Relaxed crystal structures

Sc2NbNi9 (P4/mmm), relaxed in r2SCAN:
{"group": "P4/mmm", "cell": {"a": 3.654, "c": 10.99}, "sites": [["Sc", "2g", 0, 0, 0.335], ["Nb", "1a", 0, 0, 0], ["Ni", "1c", 0.5, 0.5, 0], ["Ni", "2e", 0, 0.5, 0.5], ["Ni", "2h", 0.5, 0.5, 0.3297], ["Ni", "4i", 0, 0.5, 0.1607]]}

Sc2NbNi9 (P63/mmc), relaxed in r2SCAN:
{"group": "P6_3/mmc", "cell": {"a": 5.184, "c": 12.596}, "sites": [["Nb", "2b", 0, 0, 0.25], ["Sc", "4f", "1/3", "2/3", 0.0884], ["Ni", "6h", 0.5124, 0.0248, 0.25], ["Ni", "12k", 0.8359, 0.6718, 0.0839]]}
